Relaxed crystal structures

Cs3LiF4 (C2/m), relaxed in r2SCAN:
{"group": "C2/m", "cell": {"a": 13.669, "b": 6.037, "c": 8.876, "beta": 104}, "sites": [["Cs", "4i", 0.0721, 0, 0.7335], ["Cs", "4i", 0.1905, 0, 0.1481], ["Cs", "4i", 0.3671, 0, 0.5976], ["Li", "4i", 0.4198, 0, 0.0414], ["F", "4g", 0, 0.2681, 0], ["F", "4i", 0.1443, 0, 0.4523], ["F", "4i", 0.2957, 0, 0.8947], ["F", "4i", 0.412, 0, 0.2526]]}

LiScF4 (P2/c), relaxed in r2SCAN:
{"group": "P2/c", "cell": {"a": 4.737, "b": 5.58, "c": 5.081, "beta": 88.68}, "sites": [["Li", "2f", 0.5, 0.6479, 0.25], ["Sc", "2e", 0, 0.1879, 0.25], ["F", "4g", 0.2245, 0.8939, 0.4154], ["F", "4g", 0.2654, 0.3944, 0.429]]}

LiGaF4 (C2221), relaxed in r2SCAN:
{"group": "C222_1", "cell": {"a": 10.031, "b": 5.259, "c": 5.26}, "sites": [["Ga", "4a", 0.249, 0, 0], ["Li", "4b", 0, 0.2567, 0.25], ["F", "4a", 0.0653, 0, 0], ["F", "4a", 0.4331, 0, 0], ["F", "8c", 0.2381, 0.3055, 0.1945]]}

LiGa2F7 (C222), relaxed in r2SCAN:
{"group": "C222", "cell": {"a": 17.791, "b": 5.212, "c": 5.212}, "sites": [["Ga", "4e", 0.1056, 0, 0], ["Ga", "4f", 0.3942, 0, 0.5], ["Li", "4k", 0.25, 0.25, 0.2466], ["F", "2a", 0, 0, 0], ["F", "2c", 0.5, 0, 0.5], ["F", "4e", 0.2098, 0, 0], ["F", "4f", 0.2901, 0, 0.5], ["F", "8l", 0.1086, 0.3082, 0.1917], ["F", "8l", 0.1027, 0.8085, 0.3085]]}

LiScF4 (Cccm), relaxed in r2SCAN:
{"group": "Cccm", "cell": {"a": 11.965, "b": 5.473, "c": 5.598}, "sites": [["Li", "4a", 0, 0, 0.25], ["Sc", "4e", 0.25, 0.25, 0], ["F", "8l", 0.0929, 0.1221, 0], ["F", "8g", 0.2911, 0, 0.25]]}

LiIn2F7 (Cmme), relaxed in r2SCAN:
{"group": "Cmme", "cell": {"a": 19.898, "b": 5.757, "c": 5.588}, "sites": [["Li", "4a", 0.25, 0, 0], ["In", "8n", 0.0984, 0.25, 0.2502], ["F", "4g", 0, 0.25, 0.3772], ["F", "8n", 0.1953, 0.25, 0.1191], ["F", "8h", 0.0728, 0, 0], ["F", "8i", 0.1253, 0, 0.5]]}

LiIn2F7 (Aem2), relaxed in r2SCAN:
{"group": "Aem2", "cell": {"a": 5.447, "b": 19.981, "c": 5.628}, "sites": [["Li", "4a", 0, 0, 0], ["In", "8d", 0.2503, 0.1516, 0.2264], ["F", "4c", 0.3698, 0.25, 0.1939], ["F", "8d", 0.0662, 0.1755, 0.5373], ["F", "8d", 0.1275, 0.0542, 0.2503], ["F", "8d", 0.4341, 0.1267, 0.9151]]}
